Relaxed surfaces of CaAl2S4 (Fddd)

Miller indices refer to the conventional cell with roughly a = 20.1 Å, b = 20.1 Å, c = 12.0 Å. A slab's termination, or an adsorbate's site, needn't be the most stable one. Unless it was free, the lattice is the bulk crystal's, which may come from another functional.

A (010) slab (32 Al, 16 Ca and 64 S atoms), relaxed in r2SCAN with the first 68 atoms held:
112
Lattice="11.7119 0 0 -5.4788 10.3514 0 0 0 35.2936" pbc="T T F"
S 5.858 0.015 11.737
S 3.126 5.184 11.749
S 8.963 5.168 11.749
S 6.231 10.337 11.737
Ca 6.045 5.176 12.531
Ca 2.928 0 12.607
Ca 8.784 0 12.569
Ca 0.189 5.176 12.569
S 1.556 2.576 13.389
S 7.402 2.579 13.401
S -1.179 7.776 13.389
S 4.687 7.772 13.401
S 10.263 0.667 15.116
S 4.256 1.019 15.121
Al 6.45 1.436 15.109
Al 0.109 2.274 15.1
Al 3.007 2.902 15.097
Al 8.378 3.74 15.087
S -1.14 4.157 15.075
S 4.565 4.509 15.081
S 7.524 5.842 15.081
S 1.517 6.194 15.075
Al 3.711 6.612 15.087
Al -2.63 7.45 15.097
Al 0.268 8.078 15.1
Al 5.639 8.915 15.109
S -3.879 9.333 15.121
S 1.826 9.685 15.116
S 1.561 2.6 16.808
S 7.426 2.596 16.796
S -1.184 7.752 16.808
S 4.663 7.755 16.796
Ca 2.928 0 17.628
Ca 0.189 5.176 17.59
Ca 6.045 5.176 17.628
Ca 8.784 0 17.666
S 5.865 0.008 18.448
S 6.224 10.344 18.448
S 3.119 5.19 18.459
S 8.971 5.161 18.459
S 3.207 1.651 20.134
S 0.291 3.556 20.139
Al 2.55 3.785 20.146
Al -2.172 6.566 20.146
S 0.086 6.795 20.139
S -2.83 8.701 20.134
Al -0.4 1.428 20.156
Al 5.456 1.428 20.159
S 9.063 1.651 20.18
S 6.147 3.556 20.175
Al 8.406 3.785 20.168
Al 3.684 6.566 20.168
S 5.942 6.795 20.175
S 3.026 8.701 20.18
Al 0.778 8.924 20.156
Al 6.633 8.924 20.159
S 0.01 0.008 21.866
S -2.737 5.19 21.855
S 3.115 5.161 21.855
S 0.368 10.344 21.866
Ca 2.928 0 22.649
Ca 8.784 0 22.687
Ca 0.189 5.176 22.687
Ca 6.045 5.176 22.725
S 1.57 2.596 23.518
S 7.417 2.6 23.507
S -1.193 7.755 23.518
S 4.672 7.752 23.507
Ca 2.928 0 8.138
Ca 6.045 5.176 8.179
S 0.154 0.024 8.297
S 3.281 5.182 8.279
S 8.808 5.169 8.279
S 0.223 10.327 8.297
Al 6.5 1.289 9.986
S 8.705 1.622 9.981
Al 9.386 3.739 10.007
Al 3.521 3.799 10.049
Al -3.144 6.552 10.049
Al 2.703 6.612 10.007
S 3.384 8.729 9.981
Al 5.589 9.063 9.986
Al 0.47 1.442 10.08
S -0.103 3.557 10.077
S 0.48 6.795 10.077
Al -0.093 8.909 10.08
S 2.756 1.704 10.165
S 5.755 3.413 10.163
S 6.335 6.938 10.163
S -2.379 8.647 10.165
S 10.208 1.084 25.058
S -1.398 4.535 25.116
S 1.775 5.817 25.116
S 1.881 9.267 25.058
S 4.403 0.69 25.242
Al 5.955 2.286 25.248
Al 8.824 2.878 25.206
Al 2.62 3.677 25.195
S 4.755 4.165 25.224
S 7.334 6.186 25.224
Al -2.243 6.674 25.195
Al 3.265 7.473 25.206
Al 6.134 8.066 25.248
S -4.026 9.661 25.242
Al 0.723 1.418 25.253
Al -0.346 8.934 25.253
Ca 8.784 0 27.047
S 7.491 2.431 26.975
S 1.495 2.723 26.959
S -1.118 7.628 26.959
S 4.598 7.92 26.975
Ca 0.189 5.176 27.139

A (121) slab (48 Al, 24 Ca and 96 S atoms), relaxed in r2SCAN with the first 56 atoms held:
168
Lattice="11.7119 0 0 -0.7544 28.9498 0 0 0 24.9669" pbc="T T F"
S 5.211 19.538 11.128
S 5.588 5.088 11.153
S 2.727 2.521 11.263
S 8.593 2.515 11.253
S 2.374 16.983 11.275
S 8.221 16.973 11.27
S 11.293 4.84 11.403
S 10.916 19.282 11.37
Al 10.343 11.787 11.639
Al 1.775 4.533 11.686
Al 4.487 11.803 11.655
Al 1.398 18.992 11.671
Al 3.143 26.244 11.674
Al 8.999 26.242 11.671
S 0.89 11.619 11.794
S 6.746 11.644 11.819
S 0.894 26.068 11.812
S 6.75 26.1 11.845
S 3.919 13.987 11.879
S 9.778 13.966 11.899
S 3.534 28.465 11.891
S 9.409 28.453 11.902
Al 7.146 3.927 12.265
Al 6.769 18.4 12.263
Ca 1.37 0.056 12.456
Ca 7.226 0.083 12.483
Ca 4.109 7.347 12.511
Ca 9.965 7.32 12.483
Ca 0.993 14.557 12.483
Ca 6.848 14.584 12.511
Ca 3.732 21.795 12.483
Ca 9.588 21.768 12.456
Al 10.044 3.476 12.702
Al 9.667 17.953 12.704
S 1.191 7.888 13.076
S 7.028 7.899 13.065
S 9.686 10.252 13.122
S 0.806 22.366 13.088
S 6.658 22.387 13.068
S 9.691 24.708 13.148
S 3.83 10.285 13.155
S 3.835 24.733 13.173
Al 3.703 2.87 13.281
Al 1.581 10.108 13.293
Al 7.437 10.11 13.296
Al 3.326 17.36 13.296
Al 0.237 24.55 13.312
Al 6.093 24.565 13.328
S 5.897 2.563 13.564
S 5.52 17.07 13.597
S 2.751 4.882 13.704
S 8.598 4.887 13.714
S 2.35 19.369 13.692
S 8.216 19.379 13.697
S 11.602 2.315 13.814
S 11.225 16.815 13.839
S 11.09 6.299 7.513
S 5.253 6.226 7.599
S 4.806 20.646 7.637
S 10.62 20.679 7.561
S 2.262 8.658 7.801
S 7.989 8.688 7.793
S 1.798 23.12 7.811
S 6.867 17.658 7.94
S 7.498 23.096 7.907
S 7.275 3.241 7.999
S 1.229 17.723 8.027
S 9.995 0.943 8.238
S 4.086 0.978 8.231
S 1.242 3.296 8.219
S 4.184 15.352 8.164
S 10.068 15.511 8.293
Al 6.338 15.678 8.412
Al 0.53 15.807 8.508
Al 9.688 7.58 8.717
Al 9.24 22.006 8.741
Al 7.934 1.41 8.835
Ca 10.193 3.904 8.825
Al 3.896 7.503 8.777
Al 3.45 21.967 8.76
Al 2.012 1.439 8.865
Ca 4.68 3.785 8.906
Al 0.848 7.263 8.871
Ca 3.977 18.213 8.932
Ca 9.464 18.33 8.945
Al 0.401 21.681 8.863
Al 6.754 7.148 9.031
Ca 1.058 10.881 9.132
Ca 6.907 10.86 9.142
Al 6.266 21.493 9.161
Ca 6.406 25.307 9.187
Ca 0.557 25.351 9.16
S 3.992 11.638 9.422
S 9.876 11.672 9.391
S 1.241 13.893 9.398
S 7.132 13.86 9.376
S 3.556 26.145 9.409
S 9.405 26.129 9.407
S 0.429 28.424 9.548
S 6.263 28.462 9.571
Al 3.493 13.854 9.652
Al 9.385 13.89 9.673
Al 4 28.378 9.669
Al 9.873 28.352 9.689
S 2.459 6.208 10.147
S 8.524 6.226 10.071
S 5.323 8.582 10.13
S 11.205 8.626 10.069
S 2.039 20.639 10.11
S 8.116 20.646 10.127
S 10.785 23.056 10.078
S 4.857 23.031 10.158
S 3.02 1.195 14.82
S -0.133 13.321 14.809
S 8.32 15.707 14.84
S -0.598 27.77 14.837
S 8.666 1.177 14.896
S 5.652 13.297 14.889
S 2.685 15.714 14.857
S 5.231 27.727 14.898
Al 0.724 7.974 15.298
Al 6.563 8.001 15.278
Al 1.232 22.499 15.315
Al 7.051 22.462 15.294
S 4.295 7.929 15.419
S 10.173 7.891 15.396
S 0.733 24.715 15.545
S 1.168 10.207 15.558
S 7.032 10.224 15.559
S 3.484 22.459 15.569
S 9.304 22.492 15.591
S 6.561 24.68 15.576
Ca 4.167 11.002 15.806
Ca 10.03 11.046 15.78
Al 10.171 14.859 15.806
Ca 3.667 25.471 15.835
Ca 9.529 25.493 15.825
Al 10.436 0.255 15.936
Ca 6.973 18.022 16.021
Ca 0.747 18.139 16.035
Al 4.631 0.14 16.096
Ca 6.998 3.499 16.142
Ca 0.798 3.618 16.061
Al 3.467 5.963 16.102
Al 9.257 5.992 16.132
Al 4.323 14.671 16.104
Al 7.196 14.346 16.226
Al 1.275 14.386 16.207
Al 0.829 28.849 16.19
Al 6.748 28.772 16.25
Al 4.194 20.545 16.459
Al 10.099 20.675 16.555
S 4.237 4.106 16.748
S 1.393 6.425 16.736
S 7.196 6.46 16.729
S 6.368 20.842 16.674
S 0.54 21 16.803
S 3.495 18.63 16.94
S 9.916 4.162 16.968
S 9.57 18.694 17.027
S 8.938 13.256 17.06
S 2.926 13.232 17.156
S 2.463 27.694 17.166
S 8.448 27.665 17.174
S -0.082 15.706 17.33
S 0.225 1.177 17.368
S 5.817 15.674 17.406
S 6.101 1.103 17.454

A (010) slab (32 Al, 16 Ca and 64 S atoms), relaxed in r2SCAN with the first 63 atoms held:
112
Lattice="11.7119 0 0 -5.4788 10.3514 0 0 0 34.4733" pbc="T T F"
S 5.858 0.015 11.775
S 3.126 5.184 11.787
S 8.963 5.168 11.787
S 6.231 10.337 11.775
Ca 2.928 0 12.645
Ca 8.784 0 12.607
Ca 0.189 5.176 12.607
Ca 6.045 5.176 12.569
S 1.556 2.576 13.427
S 7.402 2.579 13.438
S -1.179 7.776 13.427
S 4.687 7.772 13.438
Al 6.45 1.436 15.147
Al 0.109 2.274 15.138
Al 3.007 2.902 15.135
Al 8.378 3.74 15.125
S -1.14 4.157 15.113
S 4.565 4.509 15.118
S 7.524 5.842 15.118
S 1.517 6.194 15.113
Al 3.711 6.612 15.125
Al -2.63 7.45 15.135
Al 0.268 8.078 15.138
Al 5.639 8.915 15.147
S 10.263 0.667 15.154
S 4.256 1.019 15.159
S -3.879 9.333 15.159
S 1.826 9.685 15.154
S 1.561 2.6 16.845
S 7.426 2.596 16.834
S -1.184 7.752 16.845
S 4.663 7.755 16.834
Ca 0.189 5.176 17.628
Ca 2.928 0 17.666
Ca 8.784 0 17.704
Ca 6.045 5.176 17.666
S 5.865 0.008 18.486
S 3.119 5.19 18.497
S 8.971 5.161 18.497
S 6.224 10.344 18.486
Al -0.4 1.428 20.194
Al 5.456 1.428 20.197
S 3.207 1.651 20.172
S 9.063 1.651 20.218
S 0.291 3.556 20.177
S 6.147 3.556 20.213
Al 2.55 3.785 20.184
Al 8.406 3.785 20.206
Al -2.172 6.566 20.184
Al 3.684 6.566 20.206
S 0.086 6.795 20.177
S 5.942 6.795 20.213
S -2.83 8.701 20.172
S 3.026 8.701 20.218
Al 0.778 8.924 20.194
Al 6.633 8.924 20.197
S 0.01 0.008 21.904
S -2.737 5.19 21.893
S 3.115 5.161 21.893
S 0.368 10.344 21.904
Ca 2.928 0 22.687
Ca 8.784 0 22.725
Ca 0.189 5.176 22.725
Ca 8.784 0 7.743
Ca 2.928 0 7.768
Ca 6.045 5.176 7.816
Ca 0.189 5.176 7.852
S 0.004 0.008 8.32
S -2.732 5.175 8.301
S 3.109 5.176 8.301
S 0.373 10.344 8.32
S 8.652 1.635 10.036
S 3.437 8.717 10.036
Al 0.54 1.376 10.098
Al 6.393 1.382 10.079
S 2.798 1.638 10.062
S -0.114 3.51 10.108
S 5.741 3.516 10.073
Al 3.493 3.767 10.079
Al 9.348 3.761 10.079
Al -3.116 6.584 10.079
Al 2.741 6.591 10.079
S 0.492 6.841 10.108
S 6.348 6.836 10.073
S -2.421 8.714 10.062
Al -0.163 8.976 10.098
Al 5.696 8.97 10.079
Ca 6.045 5.176 22.965
S 1.59 2.606 23.527
S 7.398 2.608 23.536
S -1.213 7.746 23.527
S 4.691 7.743 23.536
S 4.403 0.683 25.135
S 10.154 0.991 25.078
S 1.935 9.361 25.078
S -4.026 9.669 25.135
Al 0.629 1.423 25.242
S -1.306 4.469 25.162
S 1.683 5.882 25.162
Al -0.252 8.928 25.242
Al 5.948 2.295 25.289
Al 8.872 2.834 25.271
Al 2.479 3.758 25.298
S 4.676 4.165 25.276
S 7.413 6.187 25.276
Al -2.102 6.593 25.298
Al 3.218 7.517 25.271
Al 6.141 8.057 25.289
S 1.46 2.623 26.946
S -1.083 7.728 26.946
S 7.433 2.499 26.962
S 4.656 7.852 26.962

A (110) slab (32 Al, 16 Ca and 64 S atoms), relaxed in r2SCAN with the first 40 atoms held:
112
Lattice="12.0832 0 0 0 14.2491 0 0 0 28.3987" pbc="T T F"
Al 7.058 0.878 11.667
Al 5.025 8.003 11.667
Al 1.484 0.29 12.278
Al 10.599 7.415 12.278
Ca 4.531 3.682 12.434
Ca 10.573 3.682 12.434
Ca 1.51 10.806 12.434
Ca 7.552 10.806 12.434
Al 1.484 7.073 12.591
Al 10.599 14.198 12.591
Al 7.058 6.485 13.202
Al 5.025 13.61 13.202
S 6.053 1.33 13.641
S 12.07 1.321 13.634
S 9.239 6.141 13.572
S 0.014 8.445 13.634
S 6.03 8.455 13.641
S 2.845 13.265 13.572
S 2.973 5.893 13.764
S 9.11 13.017 13.764
S 6.089 5.03 14.634
S 5.994 12.155 14.634
S 3.009 2.495 14.796
S 9.076 2.502 14.805
S 3.007 9.626 14.805
S 9.074 9.62 14.796
S 11.907 4.84 14.884
S 0.176 11.965 14.884
Al 2.004 4.473 15.231
Al 10.079 11.597 15.231
Al 7.579 3.867 15.824
Al 4.505 10.992 15.824
Ca 7.552 0.122 15.97
Ca 1.51 0.176 16.023
Ca 4.531 7.247 15.97
Ca 10.573 7.301 16.023
Al 10.546 3.556 16.169
Al 1.537 10.681 16.169
Al 4.037 2.95 16.762
Al 8.046 10.075 16.762
S 11.891 5.506 7.49
S 0.192 12.631 7.49
S 9.426 2.359 7.572
S 2.658 9.483 7.572
S 3.398 2.128 7.711
S 6.415 4.74 7.661
S 8.685 9.253 7.711
S 5.668 11.865 7.661
Al 10.83 3.952 8.517
Al 1.253 11.076 8.517
Al 4.743 3.666 8.637
Al 7.34 10.79 8.637
Al 7.898 3.413 8.773
Al 4.185 10.537 8.773
Ca 10.779 0.064 8.918
Ca 1.304 7.189 8.918
Ca 7.725 6.966 9.126
Ca 4.358 14.091 9.126
Al 2.156 2.777 9.501
Al 9.927 9.901 9.501
S 12.071 2.529 9.854
S 3.226 4.73 9.93
S 0.012 9.654 9.854
S 8.857 11.855 9.93
S 6.254 2.322 10.021
S 9.2 4.749 10.032
S 5.829 9.446 10.021
S 2.883 11.873 10.032
S 3.036 1.448 11.163
S 6.045 6.027 11.244
S 9.047 8.573 11.163
S 6.038 13.151 11.244
S 9.238 1.223 11.297
S 0 6.013 11.277
S 2.845 8.347 11.297
S 0 13.138 11.277
S 6.214 2.548 17.077
S 5.869 9.673 17.077
S 3.046 4.943 17.166
S 9.035 4.94 17.169
S 3.048 12.064 17.169
S 9.037 12.068 17.166
S 0.033 2.458 17.311
S 12.05 9.583 17.311
S 3.243 1.49 18.402
S 8.841 8.615 18.402
S 5.909 6.127 18.46
S 11.875 6.284 18.491
S 6.174 13.252 18.46
S 0.208 13.408 18.491
S 9.035 1.368 18.565
S 3.048 8.493 18.565
Al 11.216 1.128 18.938
Al 0.868 8.252 18.938
Ca 7.47 3.775 19.386
Ca 1.55 4.069 19.442
Ca 4.613 10.9 19.386
Ca 10.533 11.193 19.442
Al 4.854 0.361 19.659
Al 7.229 7.486 19.659
Al 1.723 0.208 19.818
Al 10.36 7.333 19.818
Al 4.276 7.048 19.896
Al 7.807 14.173 19.896
S 0.37 1.734 20.741
S 11.714 8.858 20.741
S 6.37 1.499 20.817
S 8.726 6.199 20.787
S 5.713 8.624 20.817
S 3.358 13.324 20.787
S 3.086 5.606 20.945
S 8.997 12.73 20.945

A (131) slab (32 Al, 16 Ca and 64 S atoms), relaxed in r2SCAN with the first 39 atoms held:
112
Lattice="11.7119 0 0 2.3622 18.5327 0 0 0 27.0229" pbc="T T F"
S 11.067 14.628 11.389
S 4.212 5.09 11.524
S 10.068 5.109 11.554
S 5.06 14.336 11.586
Al 6.47 4.902 11.655
Al 12.326 4.914 11.673
Ca 6.848 9.439 11.685
Ca 12.704 9.46 11.717
Al 7.254 13.98 11.804
Al 12.625 13.273 12.253
Al 3.811 12.745 12.593
Al 9.182 12.038 13.043
Ca 3.732 16.558 13.129
Al 1.748 2.571 13.173
Al 7.604 2.583 13.192
Ca 9.588 16.579 13.161
S 4.006 2.376 13.292
S 9.862 2.396 13.322
S 11.376 11.682 13.261
S 5.369 11.39 13.457
S 7.035 4.682 13.838
S 5.491 7.739 13.831
S 11.337 7.729 13.823
S 6.669 16.999 13.821
S 12.506 17.012 13.812
S 1.183 4.657 13.854
S 2.365 13.932 13.862
S 8.23 13.929 13.85
S 8.328 10.273 14.185
S 1.091 0.777 14.328
S 6.947 0.802 14.367
S 2.321 9.975 14.373
Al 4.698 0.602 14.468
Al 10.554 0.603 14.471
Ca 4.109 5.124 14.542
Ca 9.965 5.144 14.574
Al 4.515 9.632 14.611
Al 9.886 8.935 15.076
Al 1.072 8.41 15.421
S 9.568 11.22 7.742
S 3.822 11.152 7.755
S 12.884 13.561 7.945
Ca 1.108 7.249 7.989
S 4.864 16.614 8.034
S 3.879 7.233 8.121
S 6.794 13.55 8.14
S 10.737 16.465 8.124
S 10.05 7.225 8.153
Al 1.835 11.64 8.539
Al 7.493 11.575 8.487
S 5.396 0.277 8.794
S 11.095 0.311 8.8
Al 4.521 9.335 8.836
S 6.749 9.522 8.814
Ca 4.082 14 8.781
Al 10.182 9.403 8.858
S 12.459 9.726 8.892
Ca 10.235 13.807 8.892
Al 9.374 17.467 9.539
Al 3.453 17.589 9.492
Al 6.338 17.247 9.572
Al 12.242 17.077 9.711
Al 3.621 6.917 10.349
Al 9.342 6.893 10.312
S 7.124 6.662 10.485
Ca 4.174 2.176 10.558
Ca 9.971 2.158 10.567
S 1.349 6.739 10.631
S 2.31 15.981 10.552
S 7.927 15.956 10.643
S 1.193 2.852 10.943
S 7.038 2.804 10.982
S 3.988 9.016 11.037
S 9.756 9.012 11.04
S 2.348 12.034 11.009
S 8.188 12.12 11.003
S 4.979 18.325 11.024
S 10.807 18.251 11.077
Al 6.341 7.733 15.932
Ca 12.525 12.172 15.91
S 8.576 7.337 16.034
Ca 6.626 12.163 15.975
Al 6.198 16.688 16.027
Al 12.07 16.678 16
S 3.939 16.577 16.111
S 9.801 16.586 16.135
S 2.683 7.101 16.197
Al 3.109 14.566 16.52
Al 8.949 14.573 16.476
S 2.985 3.546 16.622
S 4.283 0.293 16.704
S 10.118 0.264 16.693
S 8.771 3.386 16.665
S 5.496 9.637 16.677
S 9.673 12.597 16.743
S 11.328 9.521 16.78
S 3.813 12.594 16.818
Ca 7.269 0.999 17.121
S 11.46 5.518 17.074
S 5.817 5.813 17.146
S 6.87 14.88 17.144
S 12.715 14.854 17.109
Ca 1.329 1.16 17.19
Al 1.948 5.411 17.494
Al 7.424 4.496 18.075
Al 10.366 3.905 18.296
Al 4.347 4.293 18.291
Ca 10.07 7.437 18.302
S 6.017 2.948 18.925
S 11.698 2.445 19.092
S 8.939 5.267 19.539
S 2.902 5.413 19.491
